Relaxed structures from a DFT study of the reaction Si-H + HF → Si-F + H2 of one molecule with one Si-H bond in hydrogenated amorphous silicon nitride (SiN:H) with 20% H (modelled as Si44N62H26)

They can include metastable forms, forms that only their symmetry keeps from distorting, and reference structures, such as a clean host or a free molecule. Many lattices were held, and may come from another functional. Learned potentials proposed many of the starting structures, and made any amorphous part.

A cell of the film after the reaction, with the volatile product taken out (1 F, 25 H, 62 N and 44 Si atoms), relaxed in r2SCAN+rVV10:
132
Lattice="11.4759 -0.229 0.0506 -0.2291 11.1888 0.0693 0.0506 0.0698 11.2441" pbc="T T T"
N 0.812 3.975 0.1
H 2.861 1.775 0.235
N 10.481 1.535 0.283
Si 6.764 8.43 0.302
N 8.227 9.383 0.302
N 1.044 6.79 0.484
N 5.498 9.617 0.509
H 0.125 9.276 0.576
H 8.695 3.939 0.686
N 2.762 8.952 0.669
N 9.697 4.111 0.798
N 2.521 1.906 1.185
H 6.046 6.571 1.414
Si 1.431 3.223 1.512
H 4.969 1.091 1.627
N 6.567 7.411 1.647
Si 10.332 1.179 1.924
Si 8.734 9.682 1.995
Si 1.181 6.259 2.108
N 4.589 0.331 2.2
Si 5.433 10.108 2.219
N 1.917 4.681 2.332
N 10.213 10.623 2.331
Si 2.875 0.751 2.433
Si 9.821 4.851 2.356
Si 2.78 8.974 2.407
H 9.015 1.574 2.479
N 0.144 2.377 2.474
N 8.215 5.536 2.677
N 11.013 6.106 2.687
N 9.008 8.166 2.734
N 7.144 10.175 2.834
N 1.759 10.406 2.752
H 4.793 6.286 2.879
Si 7.664 7.134 2.888
N 2.146 7.435 2.943
H 2.692 4.648 2.99
N 4.437 8.944 3.056
Si 0.092 10.407 3.414
Si 10.26 7.38 3.623
N 2.407 1.807 3.753
Si 5.081 7.436 3.768
N 9.685 3.971 3.927
Si 0.731 2.017 4.011
H 4.655 0.752 4.212
Si 8.478 5.135 4.309
N 11.127 8.702 4.322
N 6.721 7.318 4.383
H 7.222 1.655 4.472
N 0.32 0.432 4.609
Si 2.479 7.217 4.601
Si 7.377 10.58 4.562
N 6.777 0.815 4.835
N 9.169 -0.081 4.945
N 9.435 6.509 4.865
H 9.678 10.416 5.019
H 7.356 4.76 5.14
N 4.103 7.056 5.12
N 4.316 0.752 5.176
N 0.412 3.235 5.219
H 5.384 4.837 5.214
Si 3.001 1.72 5.346
N 1.686 5.855 5.282
N 2.013 8.7 5.332
Si 10.227 3.557 5.495
N 3.231 3.385 5.747
Si 1.72 4.207 5.788
Si 0.403 8.799 5.852
N 6.965 9.516 5.917
H 2.703 9.058 5.986
Si 5.668 1.078 6.119
N 8.861 2.623 6.058
Si 7.042 7.805 6.083
Si 4.768 3.988 6.25
Si 0.531 0.379 6.339
Si 9.162 0.959 6.315
Si 9.852 6.397 6.507
N 1.994 1.173 6.613
N 5.927 2.743 6.586
N -0.098 7.396 6.745
Si 4.276 6.771 6.8
N 10.268 4.721 6.851
Si 1.312 6.45 6.867
N 8.382 7.124 7.036
N 0.29 9.976 7.048
N 10.666 0.886 7.145
Si 7.563 3.262 7.071
H 7.442 4.726 7.101
N 5.732 7.531 7.306
N 7.922 0.587 7.417
Si 6.767 10.351 7.442
N 5.459 -0.049 7.464
H 2.194 1.521 7.548
N 1.378 4.733 7.5
N 4.255 5.13 7.466
N 2.732 7.276 7.469
H 8.151 7.113 8.029
Si 11.129 4.284 8.344
Si 2.897 4.837 8.501
H 4.372 1.935 8.615
N 7.906 2.88 8.721
Si 0.173 9.724 8.779
Si 10.736 1.053 8.852
Si 5.913 8.128 8.931
N 7.135 9.425 8.86
Si 5.007 0.677 8.988
Si 7.867 1.216 9.04
Si 2.758 7.635 9.129
N 10.831 2.775 9.204
F 2.973 3.386 9.154
N 0.549 0.197 9.274
H 7.607 3.554 9.417
N 10.082 8.941 9.353
N 11.186 5.427 9.534
H 10.037 7.926 9.49
N 9.256 0.336 9.589
N 4.273 8.382 9.55
N 1.391 8.667 9.552
N 2.553 5.964 9.73
H 2.727 11.102 9.782
N 6.456 0.885 9.928
Si 8.679 9.814 9.857
N 3.693 11.048 10.113
N 6.714 7.346 10.236
H 0.737 0.295 10.275
Si 1.007 5.623 10.552
H 6.328 6.462 10.562
H 6.502 0.202 10.689
Si 10.791 3.212 10.949
Si 4.07 9.545 10.866
H 9.893 1.03 10.956
Si 1.268 8.504 11.289

A cell of the film with the gas or its products, at a minimum along the reaction's path (1 F, 27 H, 62 N and 44 Si atoms), relaxed in r2SCAN+rVV10:
134
Lattice="11.0636 -0.2972 -0.3035 -0.2843 11.68 0.162 -0.305 0.1654 11.3436" pbc="T T T"
N 9.336 0.941 0.129
Si 2.922 8.104 0.335
N 4.599 8.734 0.348
N 6.303 4.756 0.553
N 1.018 0.409 0.675
N 1.389 5.249 0.69
N 6.457 0.128 0.777
Si 4.857 1.015 0.881
N 10.385 3.443 0.96
Si 0.955 3.634 0.956
H 9.916 4.336 1.05
Si 1.727 10.713 0.977
Si 6.757 3.113 1.091
H 5.553 5.151 1.127
Si 10.509 8.135 1.194
Si 9.579 2.049 1.436
H 9.158 8.676 1.395
N 3.323 11.534 1.436
H 7.068 9.127 1.624
H 8.977 10.585 1.796
N 2.354 7.458 1.947
N 5.492 2.295 2.019
N 0.561 9.689 1.966
N 1.935 2.726 2.085
N 8.164 2.762 2.093
Si 1.143 6.19 2.124
N 10.636 6.652 2.061
Si 4.938 8.778 2.075
Si 1.188 1.171 2.264
N 6.455 9.429 2.396
Si 6.791 11.124 2.442
N 10.688 1.237 2.546
H 7.723 5.396 2.47
N 8.454 11.138 2.474
H 4.96 7.372 2.563
N 3.702 9.517 3.144
Si 3.264 11.219 3.118
H 3.759 4.294 3.173
N 8.382 5.229 3.235
H 7.82 8.204 3.24
Si 2.408 3.724 3.404
Si 9.501 6.508 3.41
Si 9.816 0.11 3.455
N 1.277 5.064 3.48
Si 2.628 8.207 3.518
N 1.586 11.569 3.457
Si 0.594 10.155 3.609
N 6.744 0.264 3.75
Si 5.828 1.753 3.664
Si 8.467 3.561 3.672
N 8.681 7.963 3.741
N 4.273 0.77 3.81
N 10.284 10.352 4.118
H 3.3 7.219 4.419
N 1.241 8.771 4.412
N 7.205 2.812 4.556
N 10.025 3.472 4.552
N 10.55 6.239 4.736
N 2.366 2.761 4.84
Si 9.13 9.23 4.786
N 9.213 0.795 4.91
Si 0.22 5.016 4.9
Si 3.567 1.542 5.101
Si 7.675 -0.008 5.204
N 5.018 2.487 5.343
H 4.852 3.493 5.25
H 4.475 8.026 5.429
H 6.907 9.401 5.362
N 7.737 9.998 5.401
Si 0.304 7.921 5.637
Si 9.972 2.154 5.711
F 5.129 8.474 5.94
N 10.128 8.604 6.028
Si 6.611 2.364 6.133
N 1.256 4.849 6.281
Si 1.83 3.255 6.414
H -0.1 11.546 6.438
N 3.284 0.637 6.516
N 6.853 0.64 6.619
H 2.589 11.386 6.66
N 0.462 2.292 6.838
H 9.018 2.46 6.811
H 1.814 10.002 6.821
N 1.383 7.519 6.86
H 6.796 3.317 7.23
N 3.261 3.184 7.437
N -0.257 11.432 7.439
Si 1.561 5.986 7.532
Si 10.149 9.57 7.454
H 7.856 9.157 7.629
Si 1.697 8.908 7.796
Si 3.521 1.509 7.954
N 3.268 5.99 8.001
Si 0.543 1.148 8.149
N 8.603 9.519 8.215
H 4.789 9.702 8.162
Si 6.315 0.064 8.294
N 5.155 1.389 8.615
Si 3.689 4.435 8.553
N 3.169 8.725 8.609
H 9.506 1.072 8.715
N 0.307 9.183 8.763
N 5.433 10.097 8.851
N 2.118 1.337 8.99
N 0.674 5.77 9.019
N 10.46 1.116 9.086
H -0.211 6.272 9.053
N 5.269 4.257 9.219
Si 3.652 7.179 9.19
H 3.178 9.454 9.333
N 7.591 0.036 9.5
Si 8.217 10.163 9.746
N 5.292 7.157 9.756
Si 5.329 2.624 9.871
N 2.663 4.22 9.898
H 7.447 5.661 9.85
H 0.138 2.962 10.185
Si 6.017 5.544 10.198
Si 2.373 2.548 10.282
Si 5.537 8.886 10.283
Si 1.697 5.553 10.429
Si 0.032 9.424 10.396
N 9.831 10.364 10.423
N 2.639 6.974 10.577
Si 10.401 0.37 10.669
H 10.562 6.845 10.714
N 7.18 9.141 10.726
N 3.97 2.139 10.9
N 6.719 2.515 10.85
N 0.832 2.878 10.933
N 10.366 7.822 10.894
Si 7.388 0.911 10.993
H 7.678 8.322 11.079
N 1.642 9.683 11.108

A cell of the film with the gas or its products, at a minimum along the reaction's path (1 F, 27 H, 62 N and 44 Si atoms), relaxed in r2SCAN+rVV10:
134
Lattice="11.0636 -0.2972 -0.3035 -0.2843 11.68 0.162 -0.305 0.1654 11.3436" pbc="T T T"
N 9.343 0.942 0.139
Si 2.915 8.121 0.315
N 4.607 8.724 0.344
N 6.304 4.749 0.554
N 1.02 0.407 0.681
N 1.404 5.248 0.68
N 6.462 0.122 0.783
Si 4.859 1.007 0.89
N 10.395 3.445 0.966
Si 0.965 3.633 0.956
Si 1.728 10.711 0.987
Si 6.76 3.106 1.099
H 9.93 4.337 1.071
H 5.561 5.153 1.13
Si 10.513 8.127 1.202
Si 9.59 2.05 1.445
H 9.16 8.663 1.406
N 3.329 11.528 1.443
H 7.075 9.108 1.65
H 8.982 10.569 1.803
N 2.352 7.465 1.924
N 5.496 2.288 2.027
N 0.554 9.687 1.969
N 1.943 2.719 2.084
N 8.169 2.758 2.096
Si 1.154 6.191 2.114
N 10.638 6.64 2.059
Si 4.934 8.763 2.084
Si 1.193 1.165 2.271
N 6.449 9.42 2.407
Si 6.794 11.113 2.446
H 7.717 5.388 2.478
H 4.964 7.351 2.544
N 8.458 11.123 2.48
N 10.693 1.232 2.555
N 3.697 9.499 3.134
Si 3.27 11.198 3.125
H 3.766 4.286 3.179
N 8.381 5.221 3.239
H 7.82 8.19 3.248
Si 2.415 3.718 3.404
Si 9.504 6.498 3.408
Si 9.821 0.1 3.459
N 1.28 5.054 3.469
Si 2.646 8.17 3.535
N 1.591 11.557 3.458
Si 0.601 10.141 3.615
Si 5.83 1.741 3.67
Si 8.47 3.553 3.677
N 8.685 7.953 3.744
N 6.751 0.256 3.755
N 4.28 0.752 3.816
N 10.289 10.343 4.125
H 3.269 7.136 4.378
N 1.243 8.756 4.415
N 10.029 3.459 4.549
N 7.211 2.801 4.561
N 10.549 6.224 4.733
N 2.37 2.746 4.837
Si 9.133 9.221 4.789
N 9.216 0.781 4.917
Si 0.224 5.004 4.889
Si 3.572 1.529 5.102
Si 7.678 -0.017 5.208
H 4.858 3.483 5.246
N 5.022 2.477 5.343
H 6.893 9.402 5.318
N 7.731 9.983 5.404
Si 0.3 7.908 5.633
Si 9.975 2.144 5.712
N 10.126 8.594 6.035
Si 6.615 2.357 6.135
F 4.677 8.938 6.219
N 1.258 4.83 6.27
Si 1.832 3.237 6.41
N 3.284 0.625 6.519
H -0.096 11.529 6.452
N 6.859 0.631 6.627
H 2.645 11.352 6.648
N 0.465 2.276 6.839
H 9.021 2.454 6.81
H 1.793 9.996 6.836
N 1.349 7.494 6.875
H 4.063 8.717 6.955
H 6.796 3.304 7.238
N 3.26 3.163 7.44
Si 1.554 5.958 7.524
Si 10.149 9.557 7.464
N -0.256 11.418 7.454
H 7.866 9.142 7.629
Si 1.673 8.89 7.796
Si 3.518 1.489 7.96
N 3.263 5.959 7.991
H 5.289 9.543 8.011
Si 0.544 1.139 8.156
N 8.601 9.512 8.225
Si 6.331 0.07 8.302
N 3.253 8.668 8.409
N 5.153 1.366 8.631
Si 3.689 4.413 8.553
H 9.507 1.07 8.721
N 0.306 9.162 8.779
H 3.62 9.528 8.834
N 5.475 10.072 8.863
N 2.119 1.329 8.999
N 0.665 5.724 9.008
H -0.221 6.225 9.039
N 10.462 1.116 9.091
N 5.273 4.238 9.215
Si 3.662 7.16 9.162
N 7.599 0.044 9.513
H 7.447 5.646 9.845
N 5.292 7.142 9.752
Si 8.212 10.159 9.757
Si 5.33 2.611 9.88
N 2.677 4.218 9.91
H 0.141 2.957 10.186
Si 6.02 5.521 10.196
Si 2.376 2.543 10.29
Si 5.546 8.855 10.327
Si 1.696 5.553 10.414
Si 0.032 9.427 10.41
N 9.829 10.365 10.425
N 2.599 7.019 10.512
Si 10.404 0.369 10.676
H 10.557 6.847 10.711
N 7.19 9.125 10.748
N 3.972 2.131 10.908
N 6.722 2.512 10.858
N 0.835 2.875 10.934
N 10.365 7.823 10.9
Si 7.396 0.913 11.007
N 1.641 9.697 11.106
H 7.708 8.344 11.152

A cell of the film with the gas or its products, at a minimum along the reaction's path (1 F, 27 H, 62 N and 44 Si atoms), relaxed in r2SCAN+rVV10:
134
Lattice="11.0636 -0.2972 -0.3035 -0.2843 11.68 0.162 -0.305 0.1654 11.3436" pbc="T T T"
N 9.304 0.985 0.19
Si 2.87 8.116 0.412
N 4.555 8.753 0.416
N 6.198 4.747 0.613
N 0.998 0.429 0.741
N 1.334 5.265 0.747
N 6.425 0.156 0.835
Si 4.816 1.029 0.95
Si 0.918 3.649 1.032
H 9.86 4.347 1.015
Si 1.693 10.724 1.045
N 10.362 3.473 1.099
H 7.463 6.539 1.13
Si 6.702 3.134 1.166
H 5.49 5.181 1.212
H 7.852 7.161 1.286
Si 10.472 8.155 1.27
Si 9.54 2.073 1.518
H 9.14 8.736 1.477
N 3.299 11.531 1.508
H 7.041 9.159 1.688
H 8.948 10.633 1.843
N 2.295 7.476 2.009
N 0.529 9.707 2.032
N 5.446 2.302 2.095
N 1.907 2.739 2.147
N 10.579 6.662 2.131
Si 4.912 8.826 2.116
N 8.118 2.791 2.163
Si 1.093 6.205 2.187
Si 1.161 1.184 2.333
N 6.421 9.465 2.453
Si 6.761 11.158 2.498
N 8.423 11.171 2.531
N 10.66 1.251 2.614
F 5.05 7.277 2.6
H 7.431 5.533 2.957
H 3.727 4.31 3.238
N 3.681 9.496 3.208
Si 3.236 11.208 3.189
H 7.779 8.222 3.301
N 8.295 5.258 3.422
Si 9.786 0.126 3.521
Si 2.376 3.744 3.467
N 1.243 5.079 3.541
Si 9.448 6.519 3.489
N 1.559 11.578 3.525
Si 2.6 8.18 3.608
Si 5.785 1.76 3.736
Si 0.564 10.167 3.674
N 6.711 0.279 3.814
Si 8.42 3.577 3.752
N 8.634 7.98 3.812
N 4.24 0.759 3.889
N 10.248 10.365 4.175
H 3.213 7.164 4.48
N 1.209 8.791 4.48
N 7.162 2.816 4.627
N 9.995 3.485 4.603
N 10.522 6.259 4.799
Si 9.098 9.247 4.848
N 2.328 2.773 4.898
N 9.182 0.809 4.978
Si 0.187 5.035 4.96
Si 3.523 1.548 5.164
Si 7.641 0.019 5.268
H 4.803 3.502 5.311
H 6.863 9.446 5.271
N 4.971 2.497 5.407
N 7.692 10.015 5.452
Si 0.271 7.942 5.699
Si 9.939 2.177 5.77
N 10.091 8.625 6.093
Si 6.563 2.382 6.201
N 1.22 4.867 6.344
Si 1.794 3.273 6.471
H -0.117 11.566 6.492
N 3.24 0.651 6.586
N 6.812 0.659 6.684
H 2.512 11.415 6.737
N 0.427 2.312 6.896
H 8.985 2.485 6.868
N 1.334 7.537 6.933
H 1.776 10.015 6.888
H 6.746 3.336 7.297
N 3.218 3.203 7.499
Si 10.119 9.598 7.515
N -0.276 11.452 7.493
Si 1.517 6.003 7.596
H 7.822 9.229 7.671
Si 1.652 8.924 7.865
Si 3.477 1.53 8.02
N 3.221 6.008 8.074
Si 0.504 1.171 8.207
N 8.569 9.574 8.268
H 4.663 9.786 8.277
Si 6.272 0.097 8.363
Si 3.634 4.451 8.619
N 5.11 1.416 8.682
N 3.123 8.747 8.686
H 9.464 1.071 8.765
N 0.264 9.205 8.834
N 5.374 10.137 8.922
N 10.417 1.139 9.134
N 2.075 1.356 9.056
N 0.623 5.792 9.084
H -0.239 6.333 9.117
N 5.211 4.275 9.285
Si 3.606 7.197 9.261
H 3.087 9.45 9.437
N 7.554 0.077 9.558
N 5.248 7.18 9.821
Si 8.187 10.211 9.803
Si 5.277 2.646 9.945
H 7.386 5.668 9.945
N 2.597 4.229 9.958
H 0.116 3.075 10.235
Si 5.95 5.555 10.271
Si 5.498 8.915 10.338
Si 2.319 2.559 10.353
Si 1.649 5.575 10.492
Si -0.015 9.455 10.467
N 9.796 10.406 10.488
N 2.596 6.991 10.646
Si 10.38 0.42 10.73
H 10.5 6.878 10.775
N 7.143 9.184 10.762
N 6.671 2.545 10.919
N 3.917 2.153 10.972
N 0.765 2.883 11.004
N 10.313 7.855 10.965
Si 7.355 0.949 11.054
H 7.641 8.354 11.084
N 1.604 9.7 11.17

A cell of the film after the reaction, with the volatile product taken out (1 F, 25 H, 62 N and 44 Si atoms), relaxed in r2SCAN+rVV10:
132
Lattice="11.0636 -0.2972 -0.3035 -0.2843 11.68 0.162 -0.305 0.1654 11.3436" pbc="T T T"
N 9.354 0.995 0.194
Si 2.923 8.145 0.413
N 4.605 8.785 0.416
N 6.322 4.807 0.623
N 1.042 0.456 0.74
N 6.476 0.183 0.841
N 1.397 5.292 0.753
Si 4.87 1.061 0.951
N 10.4 3.492 1.039
Si 0.968 3.678 1.026
Si 1.739 10.753 1.048
H 9.932 4.385 1.128
Si 6.769 3.166 1.163
H 5.64 5.267 1.233
Si 10.515 8.176 1.259
Si 9.595 2.096 1.509
H 9.163 8.714 1.458
N 3.349 11.564 1.505
H 7.097 9.181 1.704
H 8.999 10.643 1.857
N 2.351 7.509 2.01
N 0.561 9.735 2.028
N 5.504 2.34 2.091
N 1.956 2.768 2.148
N 10.642 6.692 2.124
Si 4.961 8.857 2.117
N 8.177 2.806 2.164
Si 1.154 6.235 2.187
Si 1.21 1.213 2.33
N 6.469 9.494 2.46
Si 6.813 11.186 2.503
N 8.475 11.188 2.54
N 10.71 1.281 2.614
H 7.688 5.467 2.597
F 5.103 7.308 2.593
H 3.774 4.342 3.241
N 3.73 9.529 3.207
Si 3.287 11.242 3.186
N 8.388 5.276 3.319
H 7.834 8.237 3.302
Si 9.838 0.156 3.524
Si 2.425 3.771 3.468
N 1.286 5.103 3.54
Si 9.514 6.551 3.477
N 1.608 11.602 3.517
Si 2.652 8.211 3.61
Si 5.84 1.797 3.733
Si 8.479 3.607 3.742
Si 0.611 10.192 3.671
N 6.764 0.314 3.816
N 8.694 8.008 3.807
N 4.291 0.795 3.882
N 10.303 10.397 4.183
H 3.267 7.196 4.482
N 1.256 8.816 4.477
N 7.219 2.856 4.626
N 10.04 3.518 4.617
N 10.566 6.285 4.801
Si 9.149 9.276 4.847
N 2.379 2.801 4.902
N 9.234 0.839 4.981
Si 0.236 5.063 4.963
Si 3.579 1.579 5.164
Si 7.694 0.048 5.27
H 4.86 3.532 5.311
H 6.913 9.474 5.272
N 5.028 2.527 5.405
N 7.743 10.043 5.452
Si 0.319 7.969 5.701
Si 9.989 2.204 5.779
N 10.14 8.652 6.095
Si 6.622 2.413 6.2
N 1.274 4.896 6.344
Si 1.848 3.303 6.476
H -0.075 11.595 6.496
N 3.299 0.68 6.586
N 6.867 0.688 6.686
H 2.566 11.446 6.737
N 0.48 2.342 6.903
H 9.035 2.507 6.878
N 1.386 7.564 6.932
H 1.831 10.043 6.885
H 6.8 3.365 7.299
N 3.276 3.234 7.502
Si 10.168 9.624 7.518
N -0.231 11.481 7.497
Si 1.572 6.031 7.597
H 7.873 9.245 7.676
Si 1.707 8.952 7.862
Si 3.534 1.56 8.02
N 3.277 6.037 8.075
Si 0.56 1.197 8.212
N 8.619 9.589 8.274
H 4.731 9.799 8.276
Si 6.329 0.121 8.364
Si 3.697 4.482 8.624
N 5.168 1.443 8.682
N 3.179 8.775 8.682
H 9.52 1.103 8.773
N 0.32 9.236 8.831
N 5.435 10.158 8.925
N 10.474 1.16 9.145
N 2.133 1.385 9.056
N 0.683 5.813 9.085
H -0.2 6.32 9.117
N 5.275 4.307 9.294
Si 3.659 7.225 9.264
H 3.147 9.481 9.43
N 7.606 0.091 9.565
N 5.301 7.209 9.826
Si 8.235 10.221 9.812
Si 5.338 2.675 9.944
H 7.453 5.715 9.904
N 2.666 4.261 9.964
H 0.159 3.051 10.244
Si 6.028 5.593 10.271
Si 5.548 8.938 10.345
Si 2.381 2.591 10.352
Si 1.706 5.6 10.495
Si 0.042 9.475 10.465
N 9.845 10.418 10.492
N 2.646 7.022 10.646
Si 10.423 0.427 10.734
H 10.566 6.894 10.771
N 7.193 9.194 10.783
N 6.731 2.57 10.919
N 3.978 2.183 10.97
N 0.834 2.916 11.002
N 10.374 7.87 10.957
Si 7.406 0.969 11.058
H 7.69 8.375 11.136
N 1.655 9.729 11.174

A cell of the film with the gas or its products, at a minimum along the reaction's path (1 F, 27 H, 62 N and 44 Si atoms), relaxed in r2SCAN+rVV10:
134
Lattice="11.0568 -0.1076 -0.2274 -0.1073 10.9765 0.3192 -0.229 0.3193 11.3428" pbc="T T T"
Si 3.026 9.129 0.365
H 2.931 6.778 0.493
N 1.816 1.245 0.563
N 5.551 1.536 0.782
N 3.568 7.519 0.804
N 4.356 10.086 0.806
N 8.626 0.913 1.05
Si 4.726 3.019 0.995
N 6.088 4.126 1.035
N 8.878 4.021 1.076
Si 0.712 10.876 1.237
H 1.289 4.499 1.288
N 0.774 3.63 1.441
N 1.791 9.553 1.505
Si 6.969 0.981 1.598
Si 1.922 2.388 1.825
H 10.119 8.84 1.891
Si 10.346 3.941 1.959
N 3.41 3.22 2.067
Si 7.454 3.738 2.088
N 10.737 8.066 2.117
N 10.96 0.152 2.167
H 6.597 6.468 2.316
H 5.084 5.258 2.383
N 6.571 10.36 2.351
Si 9.545 1.07 2.537
Si 3.857 7.192 2.529
H 7.318 9.705 2.544
Si 4.916 10.013 2.478
N 10.672 5.383 2.795
Si 1.281 8.611 2.825
N 7.069 2.154 2.856
N 4.284 5.587 2.934
N 9.931 2.701 3.102
N 2.279 7.273 3.121
Si 10.154 6.952 3.219
N 4.888 8.428 3.23
N 4.471 0.245 3.254
N 1.972 1.496 3.31
Si 3.448 4.205 3.518
N 7.85 4.607 3.525
Si 7.247 6.194 3.611
N 8.564 7.314 3.691
Si 0.94 0.215 3.784
N 8.774 0.387 3.957
Si 3.5 1.411 4.062
H 2.243 7.02 4.104
N 1.28 9.527 4.305
H 5.039 11.03 4.336
Si 7.398 1.439 4.441
Si 9.121 3.621 4.352
N 1.967 4.537 4.407
N 4.249 3.003 4.535
Si 0.461 5.354 4.53
Si 5.645 8.256 4.845
N 6.145 6.611 4.941
N 0.247 7.046 4.9
H 1.959 3.856 5.18
N 10.287 4.488 5.268
Si 8.547 7.977 5.293
N 0.322 0.469 5.41
N 8.185 2.631 5.373
N 7.146 9.009 5.405
N 9.914 8.988 5.517
N 6.168 0.626 5.552
N 3.147 0.669 5.583
Si 0.516 8.604 5.635
Si 9.648 10.696 5.56
H 3.614 8.949 5.776
Si 4.72 3.725 6.074
H 3.822 4.879 6.136
N 4.593 8.842 6.054
N 8.429 6.524 6.28
Si 4.596 0.904 6.53
N 6.299 4.367 6.465
Si 6.747 6.067 6.51
Si 9.668 5.368 6.618
Si 7.041 10.282 6.567
Si 1.617 10.986 6.702
Si 7.59 3.293 6.832
N 8.639 10.868 6.933
F 1.478 3.306 7.074
N 1.442 9.204 7.115
N 4.475 2.468 7.26
H 1.587 2.379 7.408
N 8.772 4.272 7.577
H 0.764 5.499 7.67
N -0.073 6.08 7.736
N 7.372 1.942 7.845
Si 4.754 9.198 7.756
N 1.649 0.853 7.917
Si 8.816 0.958 7.933
H 10.079 1.736 7.895
H 3.928 5.536 7.86
N 6.234 6.8 8.04
N 6.428 9.723 8.064
N 4.044 10.726 8.063
H 9.366 3.742 8.21
H 0.735 0.78 8.373
N 3.718 8.041 8.546
H 9.245 8.332 8.614
Si 4.59 6.56 8.664
Si 2.027 8.563 8.753
Si 2.966 0.235 8.889
Si 4.138 2.889 8.924
H 3.046 3.865 8.998
N 9.087 7.405 9.015
Si 10.548 6.492 9.085
Si 6.821 2.257 9.433
Si 7.422 7.119 9.387
N 5.626 3.487 9.595
N 0.911 7.554 9.665
Si 6.998 10.207 9.678
N 3.649 1.459 9.836
N 8.564 11.124 9.787
N 6.25 0.617 10.01
N 2.328 9.803 10.037
N 8.218 2.875 10.218
N 10.185 5.18 10.182
N 7.414 5.624 10.294
N 4.687 6.03 10.285
N 6.911 8.582 10.31
H 0.828 7.985 10.59
Si 8.666 4.519 10.71
H -0.072 4.712 10.678
Si 5.894 4.895 10.657
Si 8.961 1.403 10.77
H 10.389 1.74 10.766
Si 4.809 0.769 10.934
H 1.691 1.909 10.957
H 4.452 6.744 10.989
H 3.77 3.646 11.103
H 7.028 8.448 11.317
H 10.623 10.627 11.296

A cell of the film with the gas or its products, at a minimum along the reaction's path (1 F, 27 H, 62 N and 44 Si atoms), relaxed in r2SCAN+rVV10:
134
Lattice="11.0568 -0.1076 -0.2274 -0.1073 10.9765 0.3192 -0.229 0.3193 11.3428" pbc="T T T"
Si 3.029 9.082 0.319
N 1.82 1.196 0.5
H 2.933 6.735 0.459
N 5.55 1.495 0.729
N 3.57 7.477 0.766
N 4.358 10.042 0.758
Si 4.723 2.974 0.945
N 8.623 0.879 1.001
N 8.866 3.988 1.031
N 6.081 4.084 0.984
H 1.247 4.397 1.126
Si 0.71 10.831 1.184
N 0.742 3.553 1.398
Si 6.966 0.941 1.549
N 1.791 9.51 1.459
Si 1.912 2.336 1.769
H 10.124 8.79 1.828
Si 10.334 3.895 1.913
N 3.395 3.18 2.002
Si 7.447 3.7 2.043
N 10.957 0.11 2.117
N 10.74 8.016 2.063
H 5.084 5.218 2.339
H 6.596 6.418 2.267
N 6.577 10.316 2.295
Si 4.923 9.965 2.424
Si 9.543 1.026 2.488
Si 3.856 7.15 2.485
H 7.327 9.665 2.489
N 7.061 2.115 2.808
N 10.657 5.338 2.752
Si 1.281 8.568 2.777
N 4.282 5.544 2.889
N 9.923 2.657 3.057
N 2.28 7.231 3.087
N 4.482 0.204 3.191
Si 10.148 6.912 3.17
N 4.891 8.385 3.183
N 1.973 1.448 3.253
Si 3.446 4.158 3.453
N 7.851 4.566 3.484
Si 7.245 6.153 3.565
N 8.559 7.278 3.639
Si 0.936 0.17 3.735
N 8.767 0.344 3.907
Si 3.503 1.357 4
H 2.256 7.007 4.078
Si 9.123 3.576 4.308
N 1.957 4.481 4.345
N 1.273 9.484 4.253
H 5.048 10.992 4.277
Si 7.393 1.397 4.392
N 4.247 2.958 4.468
Si 0.458 5.316 4.477
Si 5.642 8.216 4.799
N 6.142 6.571 4.892
N 0.241 7.002 4.856
H 1.908 3.712 5.023
N 10.31 4.423 5.235
Si 8.547 7.939 5.242
N 8.185 2.587 5.326
N 0.313 0.44 5.356
N 7.144 8.966 5.36
N 3.144 0.614 5.511
N 6.161 0.585 5.5
N 9.913 8.949 5.467
Si 9.644 10.657 5.511
Si 0.518 8.568 5.59
H 3.611 8.92 5.723
Si 4.725 3.68 6.005
N 4.588 8.805 6.004
H 3.812 4.823 6.079
N 8.43 6.477 6.22
N 6.296 4.326 6.409
Si 4.575 0.85 6.468
Si 6.746 6.027 6.459
Si 7.034 10.242 6.519
Si 9.669 5.325 6.568
Si 1.604 10.976 6.668
Si 7.585 3.252 6.781
N 8.632 10.829 6.884
N 1.443 9.165 7.052
N 4.469 2.423 7.188
N 8.765 4.234 7.525
H 0.805 5.566 7.614
N -0.087 6.05 7.697
Si 4.738 9.163 7.707
H 10.063 1.707 7.849
N 7.365 1.905 7.796
H 3.947 5.514 7.772
N 1.667 0.789 7.869
Si 8.808 0.915 7.885
N 6.231 6.766 7.984
N 6.416 9.688 8.015
N 4.023 10.686 8.013
H 0.772 1.089 8.244
H 9.341 3.713 8.18
N 3.704 8.002 8.491
Si 4.584 6.528 8.6
H 9.224 8.309 8.587
Si 2.012 8.541 8.697
Si 4.137 2.792 8.843
F 2.877 3.782 8.86
Si 10.523 6.472 9.04
N 9.062 7.374 8.967
Si 2.824 11.17 9.161
Si 7.401 7.083 9.34
Si 6.804 2.22 9.38
N 5.588 3.448 9.523
N 0.866 7.562 9.605
Si 6.985 10.169 9.627
N 8.553 11.086 9.739
N 3.647 1.414 9.784
N 6.241 0.58 9.957
N 2.338 9.752 10.001
N 10.165 5.148 10.13
N 8.192 2.842 10.175
N 7.397 5.582 10.24
N 4.689 6.002 10.224
N 6.891 8.546 10.263
H 0.778 8.012 10.52
H -0.096 4.649 10.563
Si 5.877 4.854 10.602
Si 8.948 1.367 10.718
H 10.375 1.707 10.699
Si 8.649 4.484 10.667
H 1.796 5.588 10.786
Si 4.803 0.725 10.885
H 1.621 1.892 10.901
H 2.372 5.13 10.918
H 4.441 6.711 10.928
H 3.78 3.604 11.052
H 10.615 10.588 11.246
H 6.995 8.412 11.27
